Relaxed structures: Fr3K2AgSb2

One point defect at a time was put into Fr3K2AgSb2: K vacancy; Sb-on-Ag antisite. The perfect cell has 32 atoms. Its lattice was held, and the atoms relaxed.

A neutral K vacancy in Fr3K2AgSb2 (R-3m), 32-atom cell, spin-polarized, relaxed in r2SCAN (VASP):
{"group": "R3m", "cell": {"a": 12.7, "c": 29.783}, "sites": [["Ag", "3a", 0, 0, 0.4967], ["Ag", "9b", 0.1675, 0.3351, 0.833], ["Fr", "3a", 0, 0, 0.0011], ["Fr", "3a", 0, 0, 0.1386], ["Fr", "3a", 0, 0, 0.8567], ["Fr", "9b", 0.0034, 0.5017, 0.8664], ["Fr", "9b", 0.0038, 0.5019, 0.1369], ["Fr", "9b", 0.196, 0.3921, 0.3398], ["K", "3a", 0, 0, 0.2896], ["K", "9b", 0.171, 0.3419, 0.6155], ["K", "9b", 0.1716, 0.3432, 0.0448], ["Sb", "3a", 0, 0, 0.4071], ["Sb", "3a", 0, 0, 0.5863], ["Sb", "9b", 0.0049, 0.5025, 0.59], ["Sb", "9b", 0.1732, 0.3464, 0.7429]]}

A neutral K vacancy in Fr3K2AgSb2 (R-3m), 32-atom cell, spin-polarized, relaxed in PBEsol (VASP) (doubtful):
{"group": "R3m", "cell": {"a": 12.485, "c": 29.362}, "sites": [["Ag", "3a", 0, 0, 0.4972], ["Ag", "9b", 0.1674, 0.3347, 0.8326], ["Fr", "3a", 0, 0, 0.0017], ["Fr", "3a", 0, 0, 0.1383], ["Fr", "3a", 0, 0, 0.8567], ["Fr", "9b", 0.0033, 0.5016, 0.8672], ["Fr", "9b", 0.0053, 0.5026, 0.1367], ["Fr", "9b", 0.1981, 0.3962, 0.3406], ["K", "3a", 0, 0, 0.2899], ["K", "9b", 0.1713, 0.3425, 0.6145], ["K", "9b", 0.1722, 0.3444, 0.045], ["Sb", "3a", 0, 0, 0.407], ["Sb", "3a", 0, 0, 0.5874], ["Sb", "9b", 0.005, 0.5025, 0.59], ["Sb", "9b", 0.1732, 0.3463, 0.7421]]}

A neutral Sb-on-Ag antisite in Fr3K2AgSb2 (R-3m), 32-atom cell, spin-polarized, relaxed in r2SCAN (VASP):
{"group": "R-3m", "cell": {"a": 12.7, "c": 29.783}, "sites": [["Ag", "9e", 0, 0.5, 0], ["Fr", "3b", 0, 0, 0.5], ["Fr", "6c", 0, 0, 0.3638], ["Fr", "9d", 0, 0.5, 0.5], ["Fr", "18h", 0.002, 0.501, 0.3646], ["K", "6c", 0, 0, 0.2202], ["K", "18h", 0.0016, 0.5008, 0.2146], ["Sb", "3a", 0, 0, 0], ["Sb", "6c", 0, 0, 0.1009], ["Sb", "18h", 0.0026, 0.5013, 0.0909]]}

A neutral Sb-on-Ag antisite in Fr3K2AgSb2 (R-3m), 32-atom cell, spin-polarized, relaxed in PBEsol (VASP) (doubtful):
{"group": "R-3m", "cell": {"a": 12.485, "c": 29.362}, "sites": [["Ag", "9e", 0, 0.5, 0], ["Fr", "3b", 0, 0, 0.5], ["Fr", "6c", 0, 0, 0.3645], ["Fr", "9d", 0, 0.5, 0.5], ["Fr", "18h", 0.0023, 0.5011, 0.3649], ["K", "6c", 0, 0, 0.2221], ["K", "18h", 0.0006, 0.5003, 0.215], ["Sb", "3a", 0, 0, 0], ["Sb", "6c", 0, 0, 0.1019], ["Sb", "18h", 0.0032, 0.5016, 0.0913]]}
